Relaxed surfaces of MnSi2 (Fddd)

Miller indices refer to the conventional cell with roughly a = 7.6 Å, b = 4.4 Å, c = 8.3 Å. A slab's termination, or an adsorbate's site, needn't be the most stable one. Unless it was free, the lattice is the bulk crystal's, which may come from another functional.

A (001) slab (12 Mn and 24 Si atoms), relaxed in r2SCAN:
36
Lattice="4.3165 0 0 -0.0649 7.3837 0 0 0 25.2751" pbc="T T F"
Si 2.072 1.153 7.173
Si 4.231 2.441 7.199
Si 4.198 4.845 7.173
Si 2.041 6.133 7.199
Mn 2.06 3.644 7.39
Mn 4.186 7.336 7.39
Si 4.237 1.196 9.399
Si 2.073 2.383 9.387
Mn 4.219 3.644 9.412
Si 2.046 4.888 9.399
Si 4.199 6.075 9.387
Mn 2.028 7.336 9.412
Mn 1.057 1.682 11.517
Si 3.198 2.917 11.55
Mn 3.182 5.374 11.517
Si 1.008 6.608 11.55
Si 3.213 0.466 11.562
Si 1.022 4.157 11.562
Si 0.981 0.457 13.725
Si 0.966 2.908 13.713
Si 3.107 4.149 13.725
Si 3.092 6.6 13.713
Mn 3.122 1.691 13.759
Mn 0.932 5.383 13.759
Si 2.106 0.99 15.888
Si 4.259 2.177 15.877
Mn 2.086 3.421 15.863
Si 4.231 4.682 15.888
Si 2.068 5.869 15.877
Mn 4.212 7.113 15.863
Mn 4.245 3.421 17.885
Mn 2.054 7.113 17.885
Si 4.264 0.932 18.076
Si 2.107 2.22 18.102
Si 2.073 4.624 18.076
Si 4.233 5.912 18.102

A (001) slab (12 Mn and 24 Si atoms), relaxed in r2SCAN:
36
Lattice="4.3165 0 0 -0.0649 7.3837 0 0 0 25.2408" pbc="T T F"
Si 1.065 0.572 7.163
Si 1.102 3.06 7.2
Si 3.191 4.263 7.163
Si 3.228 6.752 7.2
Mn 3.243 1.819 7.411
Mn 1.052 5.511 7.411
Si 2.159 1.158 9.378
Si 0.019 2.413 9.402
Mn 2.16 3.632 9.401
Si -0.031 4.85 9.378
Si 2.145 6.105 9.402
Mn -0.031 7.324 9.401
Si 4.26 1.164 11.535
Si 2.095 2.409 11.533
Si 2.07 4.856 11.535
Si 4.221 6.101 11.533
Mn 4.239 3.642 11.585
Mn 2.049 7.334 11.585
Si 3.214 0.49 13.706
Mn 1.045 1.704 13.656
Si 3.189 2.938 13.708
Si 1.024 4.182 13.706
Mn 3.171 5.396 13.656
Si 0.998 6.629 13.708
Mn 3.124 1.715 15.84
Si 0.948 2.934 15.839
Mn 0.934 5.407 15.84
Si 3.074 6.626 15.839
Si 0.999 0.497 15.862
Si 3.125 4.189 15.862
Mn 2.041 3.528 17.83
Mn 4.167 7.22 17.83
Si 4.182 2.287 18.041
Si 1.991 5.978 18.041
Si 2.093 1.083 18.078
Si 4.219 4.775 18.078
